Relaxed structures from a DFT study of a vacancy of Ga in InGaZnO4 (P2/m)

They can include metastable forms and reference structures, such as a clean host or a free molecule. Learned potentials proposed many of the starting structures, and made any amorphous part.

A periodic cell (Ga23In24O96Zn24, charge -2, net moment 1 μB), relaxed in HSE06:
167
Lattice="-6.6269 -7.6318 8.5523 -6.6422 7.5823 -8.6074 -3.3892 -9.5682 -8.6349" pbc="T T T"
Zn -9.996 -1.968 -17.107
O -9.952 -2.233 -15.122
Ga -8.352 -2.942 -14.734
O -13.321 -5.783 -12.832
O -6.71 -5.766 -12.801
O -8.346 -2.932 -12.786
O -9.985 -5.755 -12.702
O -11.661 -2.92 -12.682
O -8.327 2.819 -12.667
O -10.055 -0.051 -12.627
In -11.667 -4.824 -11.696
In -8.357 -4.812 -11.673
In -6.697 -1.958 -11.673
In -10.011 -1.934 -11.721
In -8.392 0.874 -11.713
O -11.658 -6.736 -10.71
O -6.711 -3.872 -10.658
O -8.358 -6.72 -10.563
O -10.004 -3.854 -10.558
O -8.335 -1.044 -10.642
Zn -11.679 -6.758 -8.711
Zn -5.007 -6.734 -8.659
Zn -6.7 -3.852 -8.683
Zn -8.347 -1.001 -8.686
Ga -6.732 -9.596 -8.622
Ga -8.364 -6.735 -8.624
Ga -10.032 -3.877 -8.625
Ga -5.036 -0.985 -8.603
Ga -6.69 1.862 -8.613
O -13.329 -7.798 -8.543
Ga -14.982 -6.757 -8.541
O -6.751 -7.706 -8.397
O -8.412 -4.85 -8.409
O -10.064 -1.996 -8.377
O -6.717 3.736 -8.403
O -9.953 -7.669 -8.334
O -11.625 -4.809 -8.325
O -5 -4.785 -8.264
O -6.627 -1.911 -8.282
O -8.282 0.937 -8.27
O -14.829 -6.662 -6.673
O -13.375 -9.662 -6.493
O -8.406 -6.748 -6.457
O -10.053 -3.904 -6.456
O -6.752 -9.619 -6.448
O -11.593 -6.717 -6.371
O -5.142 -6.534 -6.431
O -13.246 -3.831 -6.354
O -3.406 -3.824 -6.425
O -11.698 -1.012 -6.437
O -5.051 -0.993 -6.422
O -6.698 1.86 -6.435
O -8.357 4.68 -6.446
O -9.953 -9.556 -6.349
O -6.641 -3.772 -6.331
O -8.273 -0.949 -6.325
O -9.936 1.885 -6.321
O -4.883 4.732 -6.332
Ga -10 -7.676 -6.161
Ga -11.661 -4.839 -6.176
Zn -11.675 -10.555 -6.109
Ga -8.348 -10.536 -6.149
Zn -5.005 -10.504 -6.06
Zn -13.377 -7.716 -6.11
Zn -6.723 -7.699 -6.053
Zn -8.341 -4.811 -6.075
Ga -5.011 -4.68 -6.086
Zn -9.997 -1.96 -6.078
Ga -6.66 -1.9 -6.136
Ga -8.302 0.94 -6.142
Zn -4.993 0.947 -6.052
Zn -6.63 3.812 -6.057
Zn -3.336 -1.898 -6.022
O -8.355 -10.535 -4.205
O -9.997 -7.679 -4.215
O -11.652 -4.841 -4.23
O -5.016 -4.78 -4.18
O -13.294 -1.973 -4.204
O -6.651 -1.936 -4.194
O -8.291 0.93 -4.206
O -11.648 -10.527 -4.118
O -13.297 -7.683 -4.117
O -6.655 -7.643 -4.086
O -8.297 -4.8 -4.09
O -9.96 -1.952 -4.096
O -4.965 0.953 -4.067
O -9.981 -13.427 -4.023
O -3.312 -1.901 -4.038
O -11.627 0.93 -3.995
In -11.671 -12.445 -3.124
In -8.338 -12.427 -3.06
In -10.007 -9.578 -3.107
In -6.677 -9.564 -3.079
In -11.668 -6.729 -3.117
In -8.329 -6.717 -3.087
In -13.308 -3.884 -3.112
In -9.983 -3.871 -3.112
In -6.661 -3.849 -3.059
In -8.302 -0.994 -3.111
In -4.989 -0.967 -3.061
In -9.933 1.875 -3.056
In -6.629 1.891 -3.073
In -3.316 1.895 -3.06
In -4.993 -6.714 -3.021
In -3.338 -3.824 -3.041
In -11.624 -1.014 -3.034
In -1.664 -0.961 -2.996
O -11.772 -14.319 -2.097
O -6.69 -11.465 -2.083
O -8.363 -8.632 -2.091
O -10.01 -5.788 -2.106
O -11.646 -2.974 -2.109
O -5.028 -2.881 -2.061
O -6.664 -0.035 -2.081
O -8.208 -14.263 -1.97
O -10.044 -11.456 -1.986
O -11.651 -8.622 -1.986
O -13.318 -5.791 -1.994
O -6.663 -5.757 -1.96
O -3.371 -5.689 -2.014
O -8.311 -2.904 -1.974
O -9.897 -0.063 -2.009
O -5.067 -8.637 -1.904
O -1.68 -2.889 -1.925
O -3.359 0.004 -1.93
O -9.934 -15.241 -0.243
Zn -6.701 -11.465 -0.089
Zn -8.33 -8.611 -0.101
Zn -9.961 -5.774 -0.12
Zn -3.357 -5.728 -0.051
Zn -11.606 -2.925 -0.112
Zn -4.998 -2.886 -0.07
Ga -9.924 -0.075 -0.055
Zn -6.632 -0.03 -0.097
Ga -10.021 -11.469 -0.044
Ga -5.043 -8.608 0.012
Ga -6.673 -5.766 0
Ga -8.299 -2.921 -0.027
Ga -1.695 -2.866 0.028
O -8.427 -12.386 0.077
O -11.474 -1.017 0.144
O -10.06 -9.584 0.164
O -11.697 -6.737 0.162
O -5.067 -6.728 0.186
O -6.699 -3.889 0.163
O -8.313 -1.051 0.19
O -1.776 -1.006 0.153
O -6.64 -9.528 0.328
O -8.268 -6.684 0.266
O -9.885 -3.851 0.28
O -3.3 -3.793 0.333
O -4.944 -0.95 0.321
O -6.693 -5.769 2.151
O -8.306 -2.938 2.168
O -8.252 -8.55 2.271
O -9.877 -5.731 2.269
O -4.938 -2.849 2.29
Ga -9.914 -3.847 2.445
Zn -8.342 -12.462 2.507
Ga -6.645 -9.544 2.47
Ga -8.271 -6.685 2.539
Ga -3.308 -3.806 2.483
Zn -5.007 -6.676 2.643
Zn -6.626 -3.859 2.64
O -8.277 -6.688 4.457
In -6.582 -5.723 5.855
O -6.654 -7.737 6.578

A periodic cell (Ga23In24O96Zn24, charge -3), relaxed in HSE06:
167
Lattice="-6.6269 -7.6318 8.5523 -6.6422 7.5823 -8.6074 -3.3892 -9.5682 -8.6349" pbc="T T T"
Zn -10.002 -1.966 -17.112
O -9.955 -2.25 -15.139
Ga -8.352 -2.945 -14.739
O -13.318 -5.781 -12.841
O -6.701 -5.773 -12.785
O -8.351 -2.931 -12.795
O -9.993 -5.751 -12.716
O -11.656 -2.916 -12.689
O -8.319 2.811 -12.674
O -10.021 -0.071 -12.621
In -11.667 -4.819 -11.706
In -8.359 -4.813 -11.685
In -6.696 -1.96 -11.678
In -10.008 -1.937 -11.709
In -8.387 0.871 -11.706
O -11.66 -6.733 -10.72
O -6.737 -3.858 -10.669
O -8.39 -6.708 -10.573
O -5.156 -6.683 -10.592
O -10.009 -3.853 -10.562
O -8.324 -1.047 -10.633
Zn -11.682 -6.756 -8.721
Zn -6.697 -3.842 -8.682
Zn -8.348 -0.996 -8.682
Ga -14.974 -6.748 -8.55
Ga -8.372 -6.747 -8.618
Ga -10.028 -3.881 -8.627
Ga -5.031 -0.979 -8.605
Ga -6.69 1.864 -8.61
O -13.323 -7.804 -8.547
O -6.81 -7.752 -8.487
Zn -5 -6.707 -8.492
O -8.416 -4.853 -8.419
O -4.974 -4.672 -8.401
O -10.067 -1.996 -8.379
O -6.719 3.739 -8.403
O -9.974 -7.677 -8.343
O -11.625 -4.808 -8.329
O -6.628 -1.888 -8.283
O -8.29 0.946 -8.273
O -14.816 -6.659 -6.687
O -13.372 -9.666 -6.492
O -6.757 -9.612 -6.459
O -8.416 -6.759 -6.472
O -5.226 -6.525 -6.517
O -10.051 -3.908 -6.457
O -8.364 4.683 -6.454
O -11.596 -6.714 -6.37
O -13.247 -3.828 -6.354
O -3.428 -3.846 -6.423
O -11.696 -1.01 -6.429
O -5.052 -0.985 -6.418
O -6.699 1.859 -6.438
O -9.962 -9.559 -6.345
O -6.641 -3.771 -6.348
O -8.275 -0.948 -6.33
O -9.941 1.883 -6.314
O -4.876 4.726 -6.329
Ga -8.346 -10.532 -6.162
Ga -10.001 -7.677 -6.169
Ga -11.661 -4.837 -6.179
Ga -6.655 -1.911 -6.15
Zn -11.676 -10.565 -6.099
Zn -5.018 -10.491 -6.067
Zn -13.374 -7.717 -6.113
Zn -6.659 -7.665 -6.064
Zn -8.32 -4.826 -6.094
Ga -5.028 -4.782 -6.138
Zn -9.996 -1.964 -6.083
Ga -8.306 0.939 -6.146
Zn -6.635 3.817 -6.068
Zn -3.344 -1.925 -6.043
Zn -4.989 0.95 -6.043
O -8.343 -10.529 -4.222
O -10.001 -7.675 -4.22
O -11.654 -4.841 -4.231
O -5.022 -4.773 -4.187
O -13.294 -1.974 -4.206
O -6.657 -1.933 -4.202
O -8.293 0.93 -4.21
O -11.651 -10.541 -4.111
O -13.292 -7.684 -4.118
O -6.674 -7.656 -4.074
O -8.303 -4.802 -4.098
O -9.963 -1.951 -4.099
O -3.31 -1.909 -4.056
O -4.958 0.963 -4.062
O -9.992 -13.434 -3.995
O -11.641 0.939 -3.979
In -11.667 -12.447 -3.053
In -8.331 -12.419 -3.079
In -10.001 -9.572 -3.132
In -6.675 -9.559 -3.083
In -11.665 -6.73 -3.117
In -8.325 -6.717 -3.085
In -4.99 -6.711 -3.102
In -13.311 -3.885 -3.118
In -9.981 -3.872 -3.118
In -6.656 -3.854 -3.079
In -3.349 -3.832 -3.072
In -8.301 -0.996 -3.115
In -4.99 -0.971 -3.083
In -9.936 1.876 -3.064
In -6.63 1.893 -3.079
In -11.629 -1.011 -3.039
In -1.671 -0.967 -3.002
In -3.315 1.898 -2.998
O -6.681 -11.458 -2.09
O -8.367 -8.633 -2.092
O -10.011 -5.786 -2.107
O -11.647 -2.976 -2.114
O -5.029 -2.879 -2.071
O -6.666 -0.038 -2.089
O -8.18 -14.241 -1.969
O -9.993 -11.423 -2.019
O -11.646 -8.622 -1.987
O -13.316 -5.791 -1.992
O -6.654 -5.757 -1.972
O -3.379 -5.693 -2.03
O -8.309 -2.907 -1.981
O -9.897 -0.065 -2.013
O -5.062 -8.627 -1.911
O -1.687 -2.902 -1.932
O -3.371 -0.035 -1.945
O -9.914 -15.242 -0.288
Zn -6.698 -11.46 -0.095
Ga -10.008 -11.436 -0.07
Zn -8.321 -8.598 -0.107
Zn -9.957 -5.772 -0.117
Zn -3.367 -5.729 -0.073
Zn -11.603 -2.926 -0.117
Zn -5.005 -2.895 -0.086
Ga -9.921 -0.078 -0.059
Zn -6.636 -0.033 -0.104
Ga -5.041 -8.601 -0.001
Ga -6.672 -5.766 -0.019
Ga -8.3 -2.928 -0.031
Ga -1.703 -2.866 0.02
Ga -3.363 -0.037 0.006
O -8.42 -12.371 0.077
O -11.469 -1.02 0.143
O -1.787 -1.011 0.143
O -10.043 -9.553 0.178
O -11.696 -6.73 0.159
O -8.263 -6.677 0.249
O -5.069 -6.725 0.199
O -6.701 -3.895 0.156
O -8.315 -1.058 0.184
O -6.635 -9.521 0.326
O -9.887 -3.85 0.271
O -3.307 -3.798 0.331
O -4.96 -0.97 0.326
O -6.703 -5.769 2.162
O -8.305 -2.945 2.164
O -8.251 -8.545 2.278
O -9.872 -5.731 2.261
O -4.948 -2.856 2.3
Zn -8.366 -12.46 2.494
Ga -6.645 -9.542 2.466
Ga -9.909 -3.851 2.47
Ga -3.314 -3.807 2.474
Ga -8.273 -6.685 2.573
Zn -5.017 -6.673 2.656
Zn -6.633 -3.865 2.672
O -8.291 -6.686 4.479
In -6.59 -5.71 5.936
O -6.659 -7.756 6.583
